Relaxed point defects in C6H4B2N2SeCl6 (C2/c)

Each is one defect in a periodic cell, named by the atoms that it adds and removes. Nearby atoms may have rearranged, and its site needn't be the most stable one. Unless it was free, the lattice is the bulk crystal's, which may come from another functional.

Be in place of one B atom (B7BeC24Cl24H16N8Se4, charge -1), loosely relaxed in r2SCAN+rVV10:
84
Lattice="1.4527 5.7457 7.7883 -1.4527 5.7457 -7.7883 -14.7851 0 -0.0784" pbc="T T T"
Cl -7.724 5.662 -6.305
C -1.528 4.659 -6.148
H -1.721 6.778 -6.093
C -2.231 5.825 -5.998
Se -10.323 6.646 -5.892
C -3.624 5.83 -5.708
C -4.336 4.669 -5.565
H -4.124 6.786 -5.592
Cl -12.946 5.656 -5.477
B -13.019 7.524 -5.375
H -5.395 4.671 -5.341
Cl -10.096 3.391 -4.191
Cl -13.542 8.08 -3.719
Cl -2.293 3.404 -2.822
Cl -9.703 9.058 -2.763
B -10.618 3.959 -2.532
H -3.481 6.776 -2.497
Cl -10.675 5.823 -2.444
N -12.09 3.521 -2.26
C -4.541 6.768 -2.271
C -12.61 2.289 -2.166
H -4.758 4.654 -2.227
N -4.66 9.193 -2.225
C -5.256 5.613 -2.119
C -5.229 7.994 -2.119
Se -13.318 4.847 -2.025
C -14.025 2.293 -1.888
N -14.537 3.528 -1.795
C -6.647 5.636 -1.821
C -6.638 8.018 -1.823
H -7.171 4.692 -1.711
C -7.345 6.807 -1.667
N -7.122 9.265 -1.726
H -1.011 1.077 -1.458
B -1.226 3.998 -1.463
Cl -1.088 5.862 -1.533
B -8.571 9.723 -1.451
H -8.402 6.812 -1.437
Cl -9.528 3.309 -1.201
Cl -1.85 9.047 -1.097
Cl -5.692 2.342 -0.283
Cl -13.044 8.066 -0.3
Cl -1.766 3.435 0.179
Cl -9.111 9.151 0.217
Cl -12.654 2.428 1.086
Cl -5.265 8.172 1.113
H -13.803 10.399 1.336
B -6.185 1.785 1.38
H -6.415 4.681 1.381
B -13.58 7.51 1.361
Cl -13.638 5.65 1.465
C -7.474 4.681 1.606
H -7.673 6.793 1.637
N -7.658 2.232 1.664
N -0.262 7.955 1.719
C -8.172 3.466 1.762
C -8.184 5.842 1.752
C -0.777 9.191 1.794
C -9.576 5.84 2.047
Se -1.486 6.633 1.99
N -10.092 2.225 2.143
C -9.582 3.462 2.053
H -10.092 6.79 2.15
C -2.188 9.197 2.078
C -10.283 4.676 2.203
N -2.706 7.965 2.195
H -11.342 4.676 2.427
Cl -4.121 5.668 2.379
B -4.184 7.532 2.455
Cl -5.08 2.432 2.686
Cl -12.465 8.177 2.673
Cl -1.081 3.407 3.424
Cl -4.738 8.118 4.097
Be -1.57 3.967 5.244
H -9.398 6.811 5.268
Cl -1.926 5.987 5.42
H -10.66 4.707 5.535
C -10.46 6.818 5.479
C -11.174 5.659 5.631
Se -4.351 4.796 5.809
C -12.571 5.661 5.911
H -13.095 4.715 6.023
C -13.279 6.826 6.047
Cl -7.108 5.836 6.252

Be in place of one B atom (B7BeC24Cl24H16N8Se4, charge +1), loosely relaxed in r2SCAN+rVV10:
84
Lattice="1.4527 5.7457 7.7883 -1.4527 5.7457 -7.7883 -14.7851 0 -0.0784" pbc="T T T"
Cl -7.669 5.622 -6.282
H -1.686 6.766 -6.284
C -1.472 4.663 -6.224
C -2.2 5.821 -6.151
C -3.599 5.817 -5.888
Se -10.273 6.62 -5.785
H -4.133 6.759 -5.823
C -4.299 4.656 -5.694
H -5.36 4.656 -5.483
Cl -12.911 5.654 -5.317
B -12.945 7.511 -5.213
Cl -10.095 3.405 -4.033
Cl -13.398 8.063 -3.523
Cl -1.898 8.876 -3.482
Cl -2.25 3.543 -2.814
H -3.606 6.783 -2.675
Cl -9.837 9.041 -2.604
B -10.58 3.952 -2.369
C -4.648 6.783 -2.378
H -4.851 4.667 -2.335
Cl -10.691 5.825 -2.254
N -4.813 9.232 -2.3
C -5.347 5.62 -2.186
C -5.333 8 -2.178
N -12.072 3.54 -2.08
C -12.633 2.327 -2.013
C -14.052 2.372 -1.761
Se -13.201 4.919 -1.818
C -6.715 5.617 -1.793
C -6.725 7.993 -1.793
N -7.237 9.226 -1.665
N -14.52 3.633 -1.628
H -7.215 4.664 -1.649
C -7.411 6.779 -1.588
H -1.07 1.184 -1.451
B -1.157 4.159 -1.522
Cl -1.15 5.953 -1.281
H -8.446 6.781 -1.274
B -8.698 9.682 -1.32
Cl -9.508 3.294 -1.05
Cl -5.715 2.294 -0.297
Cl -12.952 8.034 -0.207
Cl -2.22 3.296 -0.007
Cl -9.136 9.124 0.361
Cl -5.154 8.094 1.06
Cl -12.628 2.439 1.291
H -13.738 10.415 1.299
B -6.149 1.741 1.394
H -6.35 4.643 1.444
B -13.467 7.532 1.472
Cl -13.536 5.669 1.636
N -7.6 2.195 1.742
C -7.403 4.646 1.696
H -7.593 6.762 1.751
N -0.168 7.971 1.779
C -0.708 9.198 1.771
C -8.104 3.433 1.858
C -8.104 5.811 1.867
Cl -1.352 3.362 1.994
C -2.127 9.194 2.027
Se -1.375 6.664 2.101
C -9.51 3.437 2.175
C -9.492 5.814 2.191
N -2.631 7.962 2.196
N -10.029 2.204 2.269
C -10.201 4.654 2.349
H -9.997 6.768 2.313
Cl -4.003 5.642 2.425
B -4.113 7.517 2.452
Cl -4.973 2.404 2.646
H -11.254 4.655 2.597
Cl -12.408 8.241 2.784
Cl -4.677 8.117 4.076
Be -1.897 4.122 5.09
H -9.44 6.825 5.421
Cl -1.811 5.964 5.518
H -10.763 4.736 5.569
C -10.506 6.844 5.606
C -11.251 5.699 5.689
Se -4.578 4.792 5.828
C -12.653 5.741 5.922
H -13.198 4.803 5.958
C -13.334 6.922 6.094
Cl -7.15 5.803 6.363

Be in place of one B atom (B7BeC24Cl24H16N8Se4, atomic moments summing to 0.7 μB), loosely relaxed in r2SCAN+rVV10:
84
Lattice="1.4527 5.7457 7.7883 -1.4527 5.7457 -7.7883 -14.7851 0 -0.0784" pbc="T T T"
Cl -7.712 5.65 -6.327
C -1.523 4.659 -6.156
H -1.712 6.777 -6.092
C -2.229 5.827 -6.007
Se -10.326 6.636 -5.892
C -3.626 5.831 -5.736
C -4.342 4.669 -5.605
H -4.133 6.784 -5.626
Cl -12.947 5.652 -5.464
H -5.403 4.671 -5.392
B -13.017 7.518 -5.372
Cl -10.097 3.4 -4.186
Cl -13.534 8.081 -3.712
Cl -2.296 3.424 -2.779
Cl -9.727 9.068 -2.761
B -10.616 3.972 -2.529
H -3.512 6.759 -2.508
Cl -10.682 5.838 -2.443
N -12.091 3.535 -2.252
C -4.572 6.762 -2.283
N -4.703 9.195 -2.269
C -12.612 2.303 -2.158
H -4.788 4.644 -2.223
C -5.289 5.601 -2.119
C -5.261 7.992 -2.141
Se -13.305 4.864 -2.001
C -14.024 2.308 -1.872
N -14.531 3.544 -1.764
C -6.674 5.625 -1.812
C -6.665 8.013 -1.829
H -7.201 4.683 -1.694
C -7.372 6.803 -1.657
N -7.155 9.256 -1.737
H -1.012 1.095 -1.458
B -1.218 4.004 -1.417
Cl -1.118 5.868 -1.443
H -8.428 6.81 -1.419
B -8.612 9.728 -1.45
Cl -9.526 3.322 -1.2
Cl -1.906 9.037 -1.112
Cl -5.677 2.338 -0.287
Cl -13.049 8.055 -0.303
Cl -1.767 3.398 0.218
Cl -9.122 9.158 0.216
Cl -12.66 2.419 1.093
Cl -5.247 8.149 1.072
H -13.794 10.402 1.343
B -6.187 1.771 1.369
H -6.411 4.672 1.383
B -13.564 7.51 1.364
Cl -13.649 5.648 1.481
C -7.47 4.672 1.604
H -7.669 6.787 1.648
N -7.658 2.22 1.656
N -0.253 7.957 1.715
C -8.169 3.456 1.756
C -8.181 5.835 1.754
C -0.773 9.192 1.778
C -9.579 3.455 2.048
C -9.574 5.833 2.047
Se -1.471 6.64 1.989
C -2.189 9.194 2.048
N -10.091 2.219 2.141
C -10.28 4.669 2.201
H -10.088 6.784 2.152
N -2.703 7.963 2.177
H -11.339 4.667 2.425
Cl -4.101 5.654 2.352
B -4.183 7.521 2.433
Cl -5.081 2.414 2.688
Cl -12.466 8.175 2.678
Cl -0.928 3.273 3.536
Cl -4.739 8.106 4.069
Be -1.638 3.991 5.239
Cl -1.909 5.979 5.332
H -9.4 6.827 5.268
H -10.664 4.719 5.529
C -10.461 6.832 5.481
C -11.176 5.671 5.628
Se -4.416 4.792 5.766
C -12.571 5.675 5.904
H -13.092 4.727 6.004
C -13.28 6.84 6.05
Cl -7.099 5.838 6.239

P in place of one Se atom (B8C24Cl24H16N8PSe3, charge -1), loosely relaxed in r2SCAN+rVV10:
84
Lattice="1.4527 5.7457 7.7883 -1.4527 5.7457 -7.7883 -14.7851 0 -0.0784" pbc="T T T"
Cl -7.727 5.655 -6.315
C -1.549 4.632 -6.145
H -1.727 6.76 -6.102
C -2.248 5.816 -5.99
Se -10.333 6.648 -5.885
C -3.619 5.819 -5.689
H -4.136 6.765 -5.572
C -4.323 4.637 -5.538
Cl -12.943 5.66 -5.45
B -13.027 7.525 -5.371
H -5.38 4.639 -5.304
Cl -10.122 3.451 -4.194
Cl -13.544 8.094 -3.714
Cl -9.665 9.079 -2.796
Cl -2.328 3.344 -2.716
B -10.645 4.001 -2.527
H -3.435 6.811 -2.524
Cl -10.703 5.862 -2.416
N -12.112 3.551 -2.254
H -4.711 4.712 -2.257
C -4.49 6.822 -2.286
C -12.615 2.309 -2.168
N -4.66 9.264 -2.24
C -5.212 5.667 -2.134
C -5.188 8.037 -2.126
Se -13.354 4.855 -1.975
C -14.022 2.29 -1.862
C -6.601 5.68 -1.829
C -6.595 8.056 -1.827
N -14.55 3.517 -1.744
H -7.122 4.734 -1.725
C -7.303 6.847 -1.67
N -7.103 9.296 -1.738
B -8.571 9.745 -1.472
H -0.974 1.056 -1.375
B -1.247 3.944 -1.371
Cl -1.153 5.819 -1.419
H -8.36 6.856 -1.442
Cl -9.538 3.332 -1.214
Cl -2.082 9.093 -1.199
Cl -5.672 2.332 -0.281
Cl -13.102 8.09 -0.329
Cl -9.092 9.203 0.197
Cl -1.752 3.336 0.265
Cl -12.66 2.416 1.086
Cl -5.254 8.184 1.138
B -13.642 7.492 1.345
H -13.825 10.375 1.331
B -6.187 1.774 1.38
H -6.414 4.678 1.376
Cl -13.55 5.636 1.404
C -7.475 4.674 1.589
H -7.664 6.786 1.63
N -7.661 2.226 1.651
C -8.175 3.46 1.745
C -8.183 5.838 1.735
N -0.312 7.885 1.706
C -0.797 9.18 1.798
P -1.492 6.734 1.943
C -9.585 3.462 2.039
C -9.578 5.839 2.024
N -10.1 2.228 2.142
H -10.098 6.788 2.118
C -2.177 9.183 2.09
C -10.285 4.677 2.184
N -2.667 7.889 2.18
H -11.346 4.683 2.397
Cl -4.227 5.646 2.415
B -4.125 7.503 2.459
Cl -5.1 2.419 2.705
Cl -12.504 8.178 2.657
Cl -1.21 3.349 3.624
Cl -4.666 8.115 4.128
H -9.397 6.858 5.222
B -1.727 3.951 5.26
Cl -1.815 5.821 5.317
H -10.623 4.731 5.513
C -10.453 6.847 5.458
C -11.146 5.676 5.621
Se -4.402 4.851 5.772
C -12.534 5.658 5.934
H -13.03 4.701 6.061
C -13.253 6.813 6.088
Cl -7.059 5.862 6.207

P in place of one Se atom (B8C24Cl24H16N8PSe3, charge +1), loosely relaxed in r2SCAN+rVV10:
84
Lattice="1.4527 5.7457 7.7883 -1.4527 5.7457 -7.7883 -14.7851 0 -0.0784" pbc="T T T"
Cl -7.709 5.613 -6.278
C -1.531 4.623 -6.187
H -1.814 6.722 -6.082
C -2.276 5.745 -5.964
Se -10.396 6.615 -5.907
Cl -13.012 5.648 -5.567
C -3.663 5.68 -5.584
C -4.325 4.497 -5.421
H -4.204 6.611 -5.43
H -5.37 4.455 -5.141
Cl -10.038 3.447 -4.292
Cl -13.625 8.074 -3.819
Cl -9.78 9.054 -2.865
Cl -2.375 3.144 -2.668
B -10.6 3.997 -2.642
Cl -10.728 5.861 -2.538
N -12.075 3.534 -2.404
C -12.573 2.293 -2.301
Se -13.315 4.831 -2.183
H -4.703 4.777 -2.122
H -3.466 6.888 -2.149
C -13.977 2.271 -1.996
C -5.249 5.712 -2.026
C -4.541 6.896 -2.046
N -14.517 3.497 -1.908
H -7.167 4.713 -1.861
C -6.659 5.673 -1.877
C -5.257 8.089 -1.909
C -7.394 6.823 -1.761
C -6.691 8.045 -1.796
N -4.765 9.363 -1.819
Cl -1.198 5.763 -1.686
H -8.472 6.811 -1.658
N -7.256 9.259 -1.707
Cl -1.996 8.929 -1.567
B -1.196 3.905 -1.479
B -8.763 9.676 -1.502
B -3.435 9.881 -1.519
Cl -9.534 3.359 -1.29
Cl -13.11 8.296 -0.477
Cl -5.71 2.342 -0.225
Cl -9.297 9.129 0.138
Cl -1.579 3.419 0.248
Cl -12.718 2.414 0.982
Cl -13.453 5.704 1.037
B -13.489 7.554 1.151
H -13.822 10.419 1.232
Cl -5.155 8.093 1.306
B -6.222 1.738 1.429
H -6.411 4.612 1.438
C -7.479 4.624 1.615
H -7.654 6.74 1.649
N -7.695 2.176 1.678
C -8.199 3.418 1.744
C -8.181 5.794 1.734
N -0.171 7.909 1.671
P -1.357 6.657 1.768
C -0.706 9.116 1.815
C -9.62 3.435 1.983
C -9.582 5.81 1.98
N -10.151 2.206 2.066
C -10.31 4.657 2.111
H -10.087 6.767 2.068
C -2.123 9.054 2.193
B -11.635 1.772 2.309
H -11.375 4.67 2.302
Cl -4.006 5.489 2.332
N -2.558 7.8 2.288
Cl -12.376 8.135 2.489
B -4.029 7.323 2.552
Cl -5.127 2.367 2.763
Cl -0.861 5.695 3.481
Cl -4.497 7.83 4.257
H -9.35 6.861 5.074
C -10.4 6.837 5.333
H -10.557 4.719 5.406
C -11.081 5.663 5.515
C -12.464 5.643 5.841
H -12.945 4.682 5.982
C -13.195 6.792 5.98
Se -4.674 4.901 6.05
Cl -7.165 5.818 6.202
H 0.537 6.783 6.302
Cl -1.897 5.818 6.697

P in place of one Se atom (B8C24Cl24H16N8PSe3, atomic moments summing to 0.6 μB), loosely relaxed in r2SCAN+rVV10:
84
Lattice="1.4527 5.7457 7.7883 -1.4527 5.7457 -7.7883 -14.7851 0 -0.0784" pbc="T T T"
Cl -7.716 5.652 -6.367
C -1.522 4.613 -6.141
H -1.725 6.731 -6.102
C -2.233 5.777 -5.995
Se -10.333 6.639 -5.882
C -3.641 5.779 -5.696
C -4.356 4.617 -5.551
H -4.146 6.734 -5.588
Cl -12.952 5.655 -5.402
H -5.415 4.621 -5.332
B -13.025 7.52 -5.339
Cl -10.152 3.487 -4.176
Cl -13.532 8.103 -3.681
Cl -9.675 9.107 -2.8
Cl -2.308 3.426 -2.708
B -10.643 4.026 -2.498
H -3.423 6.813 -2.495
Cl -10.73 5.887 -2.376
C -4.482 6.833 -2.276
N -4.655 9.282 -2.321
N -12.114 3.57 -2.208
H -4.703 4.726 -2.166
C -5.179 8.056 -2.164
C -12.621 2.33 -2.135
C -5.207 5.685 -2.089
Se -13.333 4.873 -1.885
C -6.586 8.079 -1.857
C -14.029 2.309 -1.825
C -6.6 5.704 -1.798
N -7.096 9.316 -1.785
N -14.55 3.537 -1.67
H -7.122 4.761 -1.671
C -7.298 6.876 -1.671
B -8.567 9.774 -1.499
H -0.989 1.063 -1.406
H -8.356 6.894 -1.444
B -1.247 3.939 -1.291
Cl -9.523 3.352 -1.207
Cl -1.216 5.818 -1.196
Cl -2.11 9.172 -1.206
Cl -5.679 2.345 -0.311
Cl -13.076 8.013 -0.267
Cl -9.058 9.243 0.179
Cl -1.806 3.217 0.278
Cl -12.679 2.404 1.124
Cl -5.245 8.209 1.085
B -6.188 1.769 1.35
H -13.795 10.36 1.35
H -6.421 4.665 1.353
B -13.6 7.468 1.412
N -7.66 2.215 1.64
C -7.479 4.665 1.58
Cl -13.597 5.619 1.563
H -7.67 6.779 1.625
C -8.176 3.449 1.741
C -8.184 5.829 1.735
N -0.297 7.889 1.734
C -0.773 9.155 1.806
P -1.492 6.707 1.937
C -9.584 3.451 2.048
C -9.576 5.83 2.036
H -10.092 6.781 2.139
N -2.683 7.891 2.148
C -2.203 9.156 2.079
N -10.1 2.217 2.156
C -10.281 4.667 2.2
Cl -4.186 5.627 2.255
H -11.339 4.669 2.426
B -4.167 7.477 2.393
Cl -5.077 2.405 2.671
Cl -12.518 8.202 2.714
Cl -1.157 3.207 3.609
Cl -4.691 8.032 4.069
Cl -1.756 5.818 5.065
B -1.723 3.944 5.17
H -9.399 6.891 5.235
H -10.627 4.756 5.47
C -10.456 6.873 5.466
C -11.149 5.699 5.598
Se -4.42 4.868 5.672
C -12.541 5.677 5.895
H -13.043 4.717 5.975
C -13.262 6.827 6.08
Cl -7.017 5.89 6.164

Al in place of one C atom (AlB8C23Cl24H16N8Se4, charge -1), loosely relaxed in r2SCAN+rVV10:
84
Lattice="1.4527 5.7457 7.7883 -1.4527 5.7457 -7.7883 -14.7851 0 -0.0784" pbc="T T T"
H -15.2 4.767 -6.483
Cl -7.716 5.64 -6.273
C -1.475 4.755 -6.189
H -1.688 6.87 -6.125
C -2.193 5.914 -6.031
Se -10.303 6.635 -5.87
C -3.581 5.898 -5.74
C -4.277 4.723 -5.603
H -4.105 6.841 -5.619
Cl -12.953 5.671 -5.459
H -5.335 4.714 -5.372
B -12.997 7.534 -5.363
Cl -10.02 3.327 -4.185
Cl -13.537 8.098 -3.709
Cl -2.173 3.463 -2.835
Cl -9.853 8.989 -2.724
B -10.557 3.905 -2.537
Cl -10.59 5.769 -2.462
H -3.475 5.6 -2.367
N -12.035 3.505 -2.281
N -4.643 9.553 -2.339
C -12.582 2.285 -2.176
H -5.35 4.205 -2.241
C -4.4 6.076 -2.057
Se -13.21 4.867 -2.026
C -5.489 5.264 -2.002
C -13.983 2.325 -1.861
N -14.459 3.576 -1.761
C -6.864 5.589 -1.659
C -6.745 8.004 -1.651
N -7.261 9.219 -1.697
H -7.508 4.717 -1.569
Al -4.794 7.892 -1.646
B -1.132 4.067 -1.453
Cl -0.978 5.935 -1.53
C -7.485 6.802 -1.49
H -0.983 1.157 -1.384
B -8.716 9.664 -1.424
H -8.551 6.805 -1.288
Cl -2.17 9.141 -1.309
Cl -9.529 3.225 -1.176
Cl -12.93 8.185 -0.339
Cl -5.649 2.342 -0.212
Cl -1.73 3.518 0.181
Cl -9.237 9.113 0.262
Cl -5.082 8.244 0.766
Cl -12.636 2.454 1.1
B -13.489 7.612 1.302
B -6.164 1.769 1.439
H -6.39 4.662 1.425
Cl -13.548 5.741 1.382
H -7.656 6.786 1.631
N -0.177 8.046 1.634
N -7.635 2.22 1.709
C -7.448 4.669 1.651
C -0.708 9.28 1.739
C -8.148 3.458 1.806
C -8.16 5.834 1.767
Se -1.373 6.699 1.872
C -9.553 5.837 2.049
C -2.116 9.264 2.022
C -9.558 3.458 2.079
Cl -4.03 5.709 2.136
H -10.069 6.788 2.13
N -2.62 8.014 2.091
N -10.073 2.221 2.164
C -10.258 4.673 2.216
B -4.071 7.54 2.254
H -11.318 4.673 2.433
Cl -12.412 8.234 2.655
Cl -5.073 2.399 2.769
Cl -1.172 3.821 3.512
Cl -4.863 8.134 3.765
B -1.841 4.338 5.188
H -9.411 6.768 5.205
Cl -1.723 6.164 5.39
C -10.466 6.8 5.444
H -10.712 4.694 5.49
Se -4.626 4.875 5.629
C -11.201 5.656 5.607
C -12.586 5.694 5.926
H -13.127 4.759 6.037
C -13.259 6.877 6.092
Cl -7.295 5.779 6.279

Al in place of one C atom (AlB8C23Cl24H16N8Se4, charge +1), loosely relaxed in r2SCAN+rVV10:
84
Lattice="1.4527 5.7457 7.7883 -1.4527 5.7457 -7.7883 -14.7851 0 -0.0784" pbc="T T T"
C -4.514 5.915 -6.06
Cl -7.801 5.815 -5.991
H -1.501 5.508 -5.893
H -5.213 6.688 -5.755
Se -10.417 6.776 -5.815
Cl -13.044 5.743 -5.652
C -4.634 4.732 -5.423
H -5.421 4.553 -4.692
Cl -9.895 3.673 -4.145
Cl -13.744 8.056 -3.83
Cl -2.22 3.013 -2.859
Cl -9.503 9.07 -2.665
B -10.462 4.084 -2.468
H -3.383 6.725 -2.369
C -12.353 2.263 -2.341
N -11.919 3.528 -2.291
C -13.78 2.151 -2.212
Cl -10.728 5.927 -2.236
B -3.073 9.496 -2.249
H -4.683 4.644 -2.134
C -4.433 6.752 -2.112
N -14.378 3.334 -1.995
Se -13.203 4.752 -1.992
C -5.168 5.604 -1.985
C -5.094 7.975 -1.885
N -4.547 9.205 -1.913
B -1.059 3.613 -1.651
C -6.556 5.622 -1.669
H -7.085 4.679 -1.587
C -6.507 7.995 -1.599
C -7.239 6.794 -1.483
N -7.002 9.233 -1.486
H -8.298 6.816 -1.258
B -8.487 9.72 -1.296
Cl -9.385 3.397 -1.161
Cl -1.276 5.325 -1.176
Cl -1.896 8.614 -1.224
Cl -13.221 8.1 -0.531
Cl -5.626 2.429 0
Cl -1.411 2.53 0.151
Al -1.757 0.31 0.325
Cl -9.101 9.231 0.34
H -14.212 10.374 0.412
Cl -12.765 2.529 0.958
C -0.336 10.606 1.044
B -13.71 7.733 1.187
Cl -13.75 5.864 1.444
Cl -5.401 8.234 1.51
B -6.266 1.932 1.649
H -6.523 4.846 1.616
N -0.404 8.182 1.568
C -0.972 9.382 1.574
C -7.599 4.826 1.744
H -7.841 6.935 1.729
N -7.75 2.373 1.81
C -8.342 5.975 1.807
C -8.288 3.599 1.856
C -9.72 3.576 2.037
C -9.756 5.952 1.975
H -10.294 6.895 2.011
N -10.221 2.335 2.107
C -10.452 4.779 2.1
Se -1.512 6.791 2.076
C -2.332 9.337 2.095
H -11.525 4.76 2.237
B -11.693 1.845 2.289
N -2.757 8.107 2.345
Cl -12.591 8.485 2.422
Cl -4.075 5.75 2.662
B -4.192 7.612 2.747
Cl -5.257 2.647 3.005
Cl -1.285 3.68 3.785
Cl -4.591 8.12 4.459
H -10.139 4.732 5.23
H -9.024 6.944 5.207
H -12.595 4.548 5.307
C -10.727 5.64 5.311
C -10.098 6.856 5.307
C -12.144 5.532 5.374
C -12.944 6.638 5.483
H 0.766 6.564 5.512
Se -4.329 4.8 6.137
Cl -1.452 5.738 6.096
Cl -6.851 5.843 6.358

Al in place of one C atom (AlB8C23Cl24H16N8Se4, charge +3), loosely relaxed in r2SCAN+rVV10:
84
Lattice="1.4527 5.7457 7.7883 -1.4527 5.7457 -7.7883 -14.7851 0 -0.0784" pbc="T T T"
Cl -1.599 5.59 -7.213
Cl -7.613 5.658 -6.446
Se -10.067 6.579 -6.152
Cl -13.1 5.787 -5.851
H -15.16 4.242 -5.803
C -1.421 4.527 -5.773
H -5.59 4.282 -5.653
C -4.548 4.414 -5.378
B -12.633 7.372 -5.364
Cl -2.042 7.896 -4.79
C -4.135 5.491 -4.684
H -15.54 8.082 -4.652
Cl -10.01 3.523 -4.476
H -4.9 6.232 -4.472
Al -2.255 5.55 -4.289
Cl -13.535 8.291 -4.172
Cl -2.36 3.157 -2.958
Cl -9.775 9.054 -3.047
B -10.548 4.015 -2.816
Cl -10.737 5.897 -2.686
C -12.542 2.302 -2.555
N -12.026 3.534 -2.577
C -13.964 2.287 -2.315
Se -13.213 4.854 -2.305
Cl -1.254 5.845 -2.253
N -14.485 3.521 -2.176
N -4.79 9.354 -1.97
B -3.438 9.887 -1.885
B -1.157 3.834 -1.763
C -4.578 6.893 -1.759
C -6.728 8.073 -1.8
C -5.289 8.093 -1.847
N -7.274 9.296 -1.845
C -6.71 5.698 -1.683
C -5.291 5.718 -1.693
H -8.521 6.861 -1.67
C -7.439 6.858 -1.707
H -3.501 6.897 -1.732
B -8.775 9.745 -1.692
H -7.222 4.743 -1.642
H -4.757 4.773 -1.64
Cl -9.491 3.384 -1.475
Cl -2.084 8.978 -1.314
Cl -13.337 8.075 -0.629
Cl -5.382 2.344 -0.342
Cl -1.632 3.572 -0.082
Cl -9.37 9.285 -0.042
Cl -13.677 5.557 1.066
B -13.625 7.445 1.067
H -6.299 4.686 1.231
Cl -5.418 8.044 1.24
B -5.993 1.802 1.27
C -7.364 4.671 1.42
N -7.498 2.228 1.453
C -8.05 3.445 1.539
C -8.099 5.819 1.545
H -7.606 6.781 1.469
Se -1.531 6.497 1.648
N -0.299 7.873 1.583
C -9.469 3.415 1.799
C -9.504 5.786 1.751
H -10.046 6.725 1.796
N -9.937 2.143 1.9
C -10.2 4.605 1.881
C -0.807 9.064 1.851
H -11.273 4.608 2.019
N -2.746 7.816 2.018
C -2.237 9.037 2.072
Cl -4.088 5.485 2.243
Cl -12.353 8.015 2.256
B -4.193 7.345 2.412
Cl -5.035 2.404 2.692
Cl -4.545 7.84 4.134
H -9.304 6.876 4.854
H -10.544 4.739 5.008
C -10.368 6.85 5.045
C -11.073 5.679 5.12
H -12.988 4.711 5.427
C -12.477 5.665 5.352
Cl -1.83 5.805 5.444
C -13.205 6.814 5.526
Se -4.68 4.918 5.722
H 0.52 6.786 5.81
Cl -7.155 5.871 5.91

Al in place of one C atom (AlB8C23Cl24H16N8Se4, atomic moments summing to 0.6 μB), loosely relaxed in r2SCAN+rVV10:
84
Lattice="1.4527 5.7457 7.7883 -1.4527 5.7457 -7.7883 -14.7851 0 -0.0784" pbc="T T T"
H -15.188 4.761 -6.473
Cl -7.71 5.631 -6.289
C -1.463 4.749 -6.18
H -1.68 6.86 -6.114
C -2.184 5.903 -6.021
Se -10.318 6.639 -5.878
C -3.577 5.885 -5.732
C -4.278 4.713 -5.604
H -4.1 6.829 -5.609
Cl -12.947 5.674 -5.467
H -5.336 4.706 -5.378
B -13.006 7.537 -5.366
Cl -10.01 3.32 -4.2
Cl -13.525 8.098 -3.704
Cl -2.178 3.45 -2.819
Cl -9.849 8.997 -2.739
B -10.536 3.901 -2.55
Cl -10.571 5.765 -2.476
N -4.732 9.59 -2.442
N -12.017 3.501 -2.287
H -3.475 5.618 -2.284
C -12.565 2.283 -2.179
H -5.36 4.221 -2.191
Se -13.191 4.859 -2.033
C -5.493 5.281 -1.96
C -4.41 6.096 -2.004
C -13.967 2.326 -1.858
N -14.445 3.575 -1.763
N -7.276 9.229 -1.679
H -7.529 4.761 -1.566
C -6.865 5.621 -1.628
Al -4.729 7.937 -1.566
C -6.728 8.037 -1.603
Cl -0.966 5.929 -1.539
H -0.963 1.168 -1.357
B -1.12 4.064 -1.45
C -7.472 6.839 -1.445
B -8.744 9.682 -1.428
H -8.543 6.853 -1.267
Cl -2.421 8.977 -1.254
Cl -9.507 3.225 -1.187
Cl -12.941 8.16 -0.342
Cl -5.637 2.319 -0.231
Cl -1.708 3.521 0.192
Cl -9.271 9.146 0.25
Cl -5.122 8.246 0.797
Cl -12.644 2.455 1.099
B -13.47 7.603 1.309
B -6.16 1.756 1.424
H -6.38 4.648 1.417
Cl -13.566 5.732 1.403
C -7.438 4.657 1.641
N -0.168 8.044 1.642
N -7.635 2.208 1.69
H -7.636 6.775 1.664
C -0.7 9.272 1.743
C -8.143 3.445 1.788
C -8.144 5.823 1.78
Se -1.359 6.698 1.843
C -2.114 9.255 2.015
C -9.556 3.453 2.065
Cl -4.036 5.702 2.102
C -9.539 5.83 2.062
N -2.615 8.006 2.069
N -10.078 2.222 2.152
C -10.252 4.67 2.212
H -10.047 6.784 2.159
B -4.064 7.527 2.263
H -11.312 4.673 2.43
Cl -12.401 8.232 2.654
Cl -5.079 2.39 2.767
Cl -1.177 3.755 3.531
Cl -4.83 8.117 3.783
B -1.888 4.331 5.118
H -9.401 6.762 5.192
Cl -1.648 6.104 5.387
C -10.453 6.795 5.439
H -10.708 4.689 5.485
Se -4.658 4.902 5.581
C -11.192 5.654 5.606
C -12.576 5.697 5.934
H -13.113 4.76 6.049
C -13.244 6.88 6.105
Cl -7.268 5.798 6.259
